Relaxed structures: P42/mnm MgF2(110) on Cmce KO(110)

5 cells of MgF2(110) on 3 of KO(110), with [1-10] along [001]; the film is strained by −1.0% and −4.8% in the plane and +1.7% along its normal. The learned potential PET-MAD placed the film on the substrate, for up to three pairs of terminations. DFT then relaxed up to 6 Å on each side of the interface, with the rest of the substrate held and the rest of the film rigid, and the same atoms of each slab alone.

The interface (120 F, 48 K, 60 Mg and 48 O atoms), relaxed in r2SCAN+rVV10:
276
Lattice="0 6.4235 0 -14.4006 0 0 0 0 51.2" pbc="T T F"
K -10.699 5.008 6.578
K -5.898 5.008 6.578
K -1.098 5.008 6.578
O -13.092 5.947 6.736
O -8.292 5.947 6.736
O -3.492 5.947 6.736
K -9.688 1.607 7.423
K -4.888 1.607 7.423
K -0.088 1.607 7.423
O -12.178 0.432 7.521
O -7.378 0.432 7.521
O -2.578 0.432 7.521
O -10.549 3.647 8.927
O -5.748 3.647 8.927
O -0.948 3.647 8.927
K -12.973 4.822 9.044
K -8.173 4.822 9.044
K -3.373 4.822 9.044
O -9.689 2.761 9.8
O -4.888 2.761 9.8
O -0.088 2.761 9.8
K -12.056 1.616 9.862
K -7.256 1.616 9.862
K -2.456 1.616 9.862
K -10.489 4.818 11.38
K -5.689 4.818 11.38
K -0.889 4.818 11.38
O -12.88 5.98 11.39
O -8.079 5.98 11.39
O -3.279 5.98 11.39
O -11.996 0.443 12.242
O -7.196 0.443 12.242
O -2.396 0.443 12.242
K -14.386 1.606 12.251
K -9.586 1.606 12.251
K -4.786 1.606 12.251
O -10.392 3.655 13.788
O -5.592 3.655 13.788
O -0.792 3.655 13.788
K -12.802 4.818 13.779
K -8.002 4.818 13.779
K -3.202 4.818 13.779
K -11.899 1.606 14.65
K -7.099 1.606 14.65
K -2.298 1.606 14.65
O -14.309 2.768 14.64
O -9.509 2.768 14.64
O -4.708 2.768 14.64
K -10.314 4.818 16.177
K -5.514 4.818 16.177
K -0.714 4.818 16.177
O -12.705 5.98 16.187
O -7.904 5.98 16.187
O -3.104 5.98 16.187
O -11.821 0.443 17.038
O -7.021 0.443 17.038
O -2.221 0.443 17.038
K -14.211 1.606 17.048
K -9.411 1.606 17.048
K -4.611 1.606 17.048
O -10.217 3.655 18.585
O -5.417 3.655 18.585
O -0.617 3.655 18.585
K -12.627 4.818 18.576
K -7.827 4.818 18.576
K -3.027 4.818 18.576
K -11.721 1.615 19.416
K -6.919 1.613 19.428
K -2.146 1.615 19.376
O -14.141 2.76 19.416
O -9.344 2.776 19.44
O -4.549 2.776 19.445
O -2.952 5.967 20.94
K -0.569 4.761 20.973
K -10.136 4.859 20.966
O -12.537 5.979 20.963
O -7.722 6.03 21.022
K -5.336 4.817 21.061
O -2.012 0.441 21.681
O -11.69 0.473 21.8
O -6.841 0.53 21.824
K -14.061 1.547 21.758
K -9.238 1.629 21.857
K -4.366 1.618 21.856
O -0.378 3.62 23.271
O -10.04 3.761 23.324
O -4.971 3.765 23.467
K -12.553 4.931 23.451
K -2.696 4.971 23.502
K -7.773 5.108 23.546
K -1.895 1.606 23.913
K -11.636 1.847 23.955
K -6.628 1.925 24.004
O -9.183 2.91 24.22
O -4.105 2.878 24.32
O -14.228 2.978 24.517
F -9.346 0.004 25.393
F -3.594 0.048 25.412
F -6.502 6.346 25.432
F -0.702 6.344 25.433
F -12.262 6.395 25.454
Mg -9.367 3.164 26.169
Mg -3.7 3.126 26.319
Mg -0.635 3.216 26.416
F -2.197 4.404 26.392
F -2.141 1.929 26.516
F -10.824 4.412 26.498
F -7.928 4.437 26.54
F -10.846 1.931 26.562
F -7.873 1.95 26.555
F -5.172 1.902 26.738
F -5.09 4.436 26.653
Mg -13.691 6.414 26.746
Mg -10.785 6.369 26.685
Mg -7.934 6.405 26.716
Mg -5.041 6.377 26.682
Mg -2.162 6.362 26.718
F -13.612 1.921 26.791
F -13.614 4.483 26.802
Mg -12.224 3.207 27
Mg -6.514 3.238 27.014
F -9.368 6.391 28.038
F -3.604 6.369 28.038
F -6.503 6.346 28.054
F -12.193 6.387 28.064
F -0.75 6.381 28.063
F -3.634 3.179 28.647
F -9.365 3.183 28.688
F -0.715 3.198 28.65
F -12.225 3.192 28.839
F -6.5 3.207 28.844
F -5.049 1.249 30.03
F -13.688 1.253 30.029
F -7.923 1.25 30.036
F -2.169 1.256 30.036
Mg -2.172 3.182 29.957
F -13.685 5.115 30.048
Mg -9.366 6.396 30.043
Mg -3.605 6.392 30.039
F -10.8 1.254 30.057
Mg -13.722 3.185 30.069
Mg -10.771 3.183 30.076
Mg -7.962 3.181 30.078
Mg -5.008 3.179 30.073
F -10.799 5.113 30.062
F -7.934 5.112 30.061
F -5.042 5.109 30.055
F -2.168 5.107 30.051
Mg -12.243 6.396 30.058
Mg -6.485 6.385 30.056
Mg -0.73 6.393 30.053
F -12.246 3.179 31.381
F -9.366 3.179 31.381
F -6.486 3.179 31.381
F -3.606 3.179 31.381
F -0.726 3.179 31.381
F -12.246 6.393 32.041
F -9.366 6.393 32.041
F -6.486 6.393 32.041
F -3.606 6.393 32.041
F -0.726 6.393 32.041
F -13.686 1.897 33.36
F -10.806 1.897 33.36
F -7.926 1.897 33.36
F -5.046 1.897 33.36
F -2.166 1.897 33.36
Mg -12.246 3.18 33.36
Mg -9.366 3.18 33.36
Mg -6.486 3.18 33.36
Mg -3.606 3.18 33.36
Mg -0.725 3.18 33.36
F -13.686 4.463 33.361
F -10.806 4.463 33.361
F -7.926 4.463 33.361
F -5.046 4.463 33.361
F -2.165 4.463 33.361
Mg -13.686 6.392 33.36
Mg -10.806 6.392 33.36
Mg -7.926 6.392 33.36
Mg -5.046 6.392 33.36
Mg -2.166 6.392 33.36
F -12.246 6.391 34.68
F -9.366 6.391 34.68
F -6.486 6.391 34.68
F -3.606 6.391 34.68
F -0.726 6.391 34.68
F -12.246 3.182 35.34
F -9.366 3.182 35.34
F -6.486 3.182 35.34
F -3.606 3.182 35.34
F -0.726 3.182 35.34
F -13.686 1.251 36.659
F -10.806 1.251 36.659
F -7.926 1.251 36.659
F -5.046 1.251 36.659
F -2.165 1.251 36.659
Mg -13.686 3.18 36.659
Mg -10.806 3.18 36.659
Mg -7.926 3.18 36.659
Mg -5.046 3.18 36.659
Mg -2.166 3.18 36.659
F -13.686 5.109 36.659
F -10.806 5.109 36.659
F -7.926 5.109 36.659
F -5.046 5.109 36.659
F -2.166 5.109 36.659
Mg -12.246 6.392 36.659
Mg -9.366 6.392 36.659
Mg -6.486 6.392 36.659
Mg -3.606 6.392 36.659
Mg -0.725 6.392 36.659
F -12.246 3.179 37.979
F -9.366 3.179 37.979
F -6.486 3.179 37.979
F -3.606 3.179 37.979
F -0.726 3.179 37.979
F -12.246 6.393 38.638
F -9.366 6.393 38.638
F -6.486 6.393 38.638
F -3.606 6.393 38.638
F -0.726 6.393 38.638
Mg -13.686 6.394 39.923
Mg -10.806 6.394 39.923
Mg -7.926 6.394 39.923
Mg -5.046 6.394 39.923
Mg -2.166 6.394 39.923
F -13.687 1.894 39.971
F -10.807 1.894 39.971
F -7.927 1.894 39.971
F -5.047 1.894 39.971
F -2.167 1.894 39.971
Mg -12.247 3.181 40.017
Mg -9.367 3.181 40.017
Mg -6.487 3.181 40.017
Mg -3.606 3.181 40.017
Mg -0.726 3.181 40.017
F -13.687 4.47 39.979
F -10.807 4.47 39.979
F -7.927 4.47 39.979
F -5.046 4.47 39.979
F -2.166 4.47 39.979
F -12.246 6.4 41.252
F -9.366 6.4 41.252
F -6.486 6.4 41.252
F -3.606 6.4 41.252
F -0.726 6.4 41.252
F -12.246 3.174 42.008
F -9.366 3.174 42.008
F -6.485 3.174 42.008
F -3.605 3.174 42.008
F -0.725 3.174 42.008
Mg -12.245 6.393 43.155
Mg -9.365 6.393 43.155
Mg -6.485 6.393 43.155
Mg -3.605 6.393 43.155
Mg -0.725 6.393 43.155
F -13.685 1.199 43.406
F -10.805 1.199 43.406
F -7.925 1.199 43.406
F -5.045 1.199 43.406
F -2.165 1.199 43.406
Mg -13.686 3.18 43.441
Mg -10.805 3.18 43.441
Mg -7.925 3.18 43.441
Mg -5.045 3.18 43.441
Mg -2.165 3.18 43.441
F -13.686 5.159 43.384
F -10.806 5.159 43.384
F -7.926 5.159 43.384
F -5.046 5.159 43.384
F -2.165 5.159 43.384
F -12.246 3.192 44.642
F -9.366 3.192 44.642
F -6.486 3.192 44.642
F -3.606 3.192 44.642
F -0.725 3.192 44.642

The strained slab of P42/mnm MgF2(110) alone (120 F and 60 Mg atoms), relaxed in r2SCAN+rVV10:
180
Lattice="0 6.4235 0 -14.4006 0 0 0 0 33.6" pbc="T T F"
F -12.242 6.398 7.167
F -9.362 6.4 7.167
F -6.482 6.399 7.167
F -3.602 6.398 7.167
F -0.722 6.397 7.167
F -13.682 1.941 8.436
F -10.802 1.94 8.439
F -7.922 1.94 8.44
F -5.042 1.941 8.438
F -2.162 1.941 8.436
F -13.682 4.407 8.411
F -10.802 4.406 8.408
F -7.922 4.406 8.407
F -5.042 4.407 8.409
F -2.162 4.407 8.411
Mg -13.682 6.387 8.351
Mg -10.802 6.386 8.352
Mg -7.922 6.386 8.352
Mg -5.042 6.387 8.351
Mg -2.162 6.387 8.352
Mg -12.242 3.176 8.64
Mg -9.362 3.175 8.64
Mg -6.482 3.176 8.64
Mg -3.602 3.176 8.64
Mg -0.722 3.176 8.64
F -12.242 6.376 9.8
F -9.362 6.376 9.8
F -6.482 6.377 9.8
F -3.602 6.38 9.8
F -0.722 6.378 9.8
F -12.242 3.186 10.553
F -9.362 3.186 10.553
F -6.482 3.185 10.553
F -3.602 3.184 10.553
F -0.722 3.185 10.553
F -13.682 1.255 11.829
F -10.802 1.255 11.829
F -7.922 1.255 11.828
F -5.042 1.255 11.829
F -2.162 1.255 11.829
F -13.683 5.103 11.84
F -10.803 5.103 11.841
F -7.922 5.103 11.841
F -5.042 5.103 11.841
F -2.162 5.103 11.84
Mg -12.242 6.39 11.786
Mg -9.362 6.389 11.786
Mg -6.482 6.389 11.786
Mg -3.602 6.39 11.786
Mg -0.722 6.39 11.786
Mg -13.682 3.179 11.882
Mg -10.802 3.179 11.882
Mg -7.922 3.179 11.882
Mg -5.042 3.179 11.882
Mg -2.162 3.179 11.882
F -12.242 3.177 13.171
F -9.362 3.177 13.171
F -6.482 3.177 13.171
F -3.602 3.177 13.171
F -0.722 3.177 13.171
F -12.242 6.391 13.83
F -9.362 6.391 13.83
F -6.482 6.391 13.83
F -3.602 6.391 13.83
F -0.722 6.391 13.83
F -13.683 1.895 15.15
F -10.803 1.895 15.15
F -7.922 1.895 15.15
F -5.042 1.895 15.15
F -2.162 1.895 15.15
Mg -12.242 3.178 15.15
Mg -9.362 3.178 15.15
Mg -6.482 3.178 15.15
Mg -3.602 3.178 15.15
Mg -0.722 3.178 15.15
F -13.682 4.461 15.15
F -10.802 4.461 15.15
F -7.922 4.461 15.15
F -5.042 4.461 15.15
F -2.162 4.461 15.15
Mg -13.682 6.39 15.15
Mg -10.802 6.39 15.15
Mg -7.922 6.39 15.15
Mg -5.042 6.39 15.15
Mg -2.162 6.39 15.15
F -12.242 6.389 16.47
F -9.362 6.389 16.47
F -6.482 6.389 16.47
F -3.602 6.389 16.47
F -0.722 6.389 16.47
F -12.242 3.179 17.129
F -9.362 3.179 17.129
F -6.482 3.179 17.129
F -3.602 3.179 17.129
F -0.722 3.179 17.129
F -13.682 1.249 18.449
F -10.802 1.249 18.449
F -7.922 1.249 18.449
F -5.042 1.249 18.449
F -2.162 1.249 18.449
Mg -13.682 3.178 18.449
Mg -10.802 3.178 18.449
Mg -7.922 3.178 18.449
Mg -5.042 3.178 18.449
Mg -2.162 3.178 18.449
F -13.683 5.107 18.449
F -10.803 5.107 18.449
F -7.922 5.107 18.449
F -5.042 5.107 18.449
F -2.162 5.107 18.449
Mg -12.242 6.39 18.449
Mg -9.362 6.39 18.449
Mg -6.482 6.39 18.449
Mg -3.602 6.39 18.449
Mg -0.722 6.39 18.449
F -12.242 3.177 19.769
F -9.362 3.177 19.769
F -6.482 3.177 19.769
F -3.602 3.177 19.769
F -0.722 3.177 19.769
F -12.242 6.391 20.428
F -9.362 6.391 20.428
F -6.482 6.391 20.428
F -3.602 6.391 20.428
F -0.722 6.391 20.428
Mg -13.683 6.392 21.713
Mg -10.802 6.392 21.713
Mg -7.922 6.392 21.713
Mg -5.042 6.392 21.713
Mg -2.162 6.392 21.713
F -13.683 1.892 21.761
F -10.803 1.892 21.761
F -7.923 1.892 21.761
F -5.043 1.892 21.761
F -2.163 1.892 21.761
Mg -12.243 3.179 21.807
Mg -9.363 3.179 21.807
Mg -6.483 3.179 21.807
Mg -3.603 3.179 21.807
Mg -0.723 3.179 21.807
F -13.683 4.468 21.769
F -10.803 4.468 21.769
F -7.923 4.468 21.769
F -5.043 4.468 21.769
F -2.163 4.468 21.769
F -12.243 6.398 23.042
F -9.363 6.398 23.042
F -6.482 6.398 23.042
F -3.602 6.398 23.042
F -0.722 6.398 23.042
F -12.242 3.172 23.798
F -9.362 3.172 23.798
F -6.482 3.172 23.798
F -3.602 3.172 23.798
F -0.722 3.172 23.798
Mg -12.242 6.39 24.945
Mg -9.362 6.39 24.945
Mg -6.481 6.39 24.945
Mg -3.601 6.39 24.945
Mg -0.721 6.39 24.945
F -13.682 1.196 25.196
F -10.802 1.196 25.196
F -7.922 1.196 25.196
F -5.041 1.196 25.196
F -2.161 1.196 25.196
Mg -13.682 3.177 25.231
Mg -10.802 3.177 25.231
Mg -7.922 3.177 25.231
Mg -5.042 3.177 25.231
Mg -2.161 3.177 25.231
F -13.682 5.157 25.174
F -10.802 5.157 25.174
F -7.922 5.157 25.174
F -5.042 5.157 25.174
F -2.162 5.157 25.174
F -12.242 3.19 26.432
F -9.362 3.19 26.432
F -6.482 3.19 26.432
F -3.602 3.19 26.432
F -0.722 3.19 26.432
